Relaxed structures: Pnma Ba3GeO(010) on Ibam SiS2(010)

1 cell of Ba3GeO(010) on 2 of SiS2(010), with [100] along [101]; the film is strained by +4.8% and +3.3% in the plane and −2.8% along its normal. The learned potential PET-MAD placed the film on the substrate, for up to three pairs of terminations. DFT then relaxed up to 6 Å on each side of the interface, with the rest of the substrate held and the rest of the film rigid, and the same atoms of each slab alone.

The interface (30 Ba, 10 Ge, 10 O, 32 S and 16 Si atoms), relaxed in r2SCAN+rVV10:
98
Lattice="5.5245 5.5796 0 -5.5245 5.5796 0 0 0 57.6" pbc="T T F"
S -0.003 3.941 6.628
S -2.764 7.226 6.624
S 2.76 7.226 6.624
S -0.003 9.521 6.628
Si -1.384 2.793 7.778
Si 1.379 2.792 7.778
Si -1.384 8.373 7.778
Si 1.379 8.372 7.778
S -0.002 1.631 8.914
S -2.765 3.947 8.92
S 2.759 3.947 8.92
S -0.002 7.21 8.914
S 0 4.412 11.488
S -2.762 6.747 11.488
S 2.762 6.747 11.488
S 0 9.992 11.488
Si -4.143 5.58 12.616
Si -1.381 5.58 12.616
Si 1.381 5.58 12.616
Si 4.143 5.58 12.616
S 0 1.167 13.744
S -2.762 4.412 13.744
S 2.762 4.412 13.744
S 0 6.747 13.744
S 0 3.957 16.235
S -2.762 7.202 16.235
S 2.762 7.202 16.235
S 0 9.537 16.235
Si -1.381 2.79 17.363
Si 1.381 2.79 17.363
Si -1.381 8.369 17.363
Si 1.381 8.369 17.363
S 0 1.623 18.491
S -2.762 3.957 18.491
S 2.762 3.957 18.491
S 0 7.202 18.491
S 2.699 6.715 20.836
S -2.756 6.761 20.909
S 0.03 9.956 20.894
S -0.076 4.367 20.982
Si 4.123 5.566 21.946
Si -4.165 5.611 22.022
Si 1.332 5.578 22.022
Si -1.41 5.607 22.097
S -0.075 1.246 23.084
S 2.749 4.453 23.222
S 0.007 6.793 23.196
S -2.828 4.585 23.345
Ba 2.781 7.318 25.326
Ba 1.289 2.664 25.695
O -0.972 3.149 25.863
Ba -1.298 4.602 27.841
Ba -0.535 9.334 28.022
Ge 1.505 6.593 28.198
Ge -3.949 6.535 28.396
Ba 4.151 6.869 30.136
Ba 1.742 3.664 30.2
O -0.984 9.517 30.514
O -1.01 3.966 30.59
Ba -3.788 4.354 30.965
Ba -0.619 6.739 30.957
Ba -0.699 3.428 33.174
Ba 3.966 4.266 33.177
Ge -3.566 6.904 33.175
Ge 1.904 6.949 33.175
Ba -3.788 4.362 35.388
Ba -0.615 6.74 35.392
O -1.026 3.949 35.778
O -1.027 9.524 35.777
Ba 1.733 3.535 36.168
Ba 4.095 6.742 36.158
Ba -1.351 4.478 38.378
Ge 1.575 6.524 38.376
Ge -4.019 6.57 38.376
Ba -0.495 9.206 38.376
Ba 1.736 3.537 40.587
Ba 4.097 6.738 40.594
O -1.028 3.951 40.978
O -1.027 9.523 40.978
Ba -3.788 4.354 41.369
Ba -0.619 6.739 41.361
Ba -0.699 3.428 43.578
Ba 3.966 4.266 43.581
Ge -3.566 6.904 43.579
Ge 1.904 6.949 43.579
Ba -3.788 4.362 45.791
Ba -0.615 6.74 45.796
O -1.122 3.997 46.193
O -0.975 9.42 46.264
Ba 1.66 3.542 46.617
Ba 4.048 6.806 46.597
Ge 1.54 6.425 48.7
Ge -4.301 6.611 48.775
Ba -0.357 9.144 48.759
Ba -1.552 4.776 48.954
Ba 1.494 3.618 50.831
O -0.816 3.519 50.938
Ba 3.995 6.914 50.913

The strained slab of Pnma Ba3GeO(010) alone (30 Ba, 10 Ge and 10 O atoms), relaxed in r2SCAN+rVV10:
50
Lattice="5.5245 5.5796 0 -5.5245 5.5796 0 0 0 38.4" pbc="T T F"
O -0.809 3.54 6.595
Ba 3.961 6.952 6.647
Ba 1.49 3.637 6.73
Ba -1.561 4.759 8.623
Ge -4.304 6.649 8.808
Ba -0.413 9.164 8.835
Ge 1.541 6.453 8.872
Ba 1.655 3.592 10.963
Ba 4.067 6.834 10.983
O -0.967 9.449 11.313
O -1.11 4.008 11.387
Ba -3.798 4.373 11.791
Ba -0.629 6.759 11.783
Ba -0.71 3.448 13.999
Ba 3.956 4.285 14.002
Ge -3.577 6.924 14.001
Ge 1.893 6.969 14.001
Ba -3.799 4.381 16.213
Ba -0.625 6.759 16.218
O -1.037 3.968 16.603
O -1.038 9.543 16.603
Ba 1.722 3.555 16.994
Ba 4.084 6.762 16.984
Ba -1.362 4.497 19.204
Ge 1.564 6.544 19.202
Ge -4.03 6.59 19.202
Ba -0.506 9.226 19.202
Ba 1.725 3.556 21.413
Ba 4.086 6.758 21.42
O -1.039 3.971 21.804
O -1.038 9.543 21.804
Ba -3.798 4.373 22.195
Ba -0.629 6.759 22.187
Ba -0.71 3.448 24.403
Ba 3.956 4.285 24.406
Ge -3.577 6.924 24.405
Ge 1.893 6.969 24.404
Ba -3.799 4.381 26.617
Ba -0.625 6.759 26.622
O -1.133 4.016 27.019
O -0.985 9.44 27.09
Ba 1.649 3.562 27.443
Ba 4.038 6.825 27.422
Ge 1.529 6.445 29.526
Ge -4.311 6.63 29.601
Ba -0.368 9.164 29.584
Ba -1.563 4.795 29.78
Ba 1.483 3.638 31.657
Ba 3.985 6.933 31.739
O -0.827 3.539 31.764
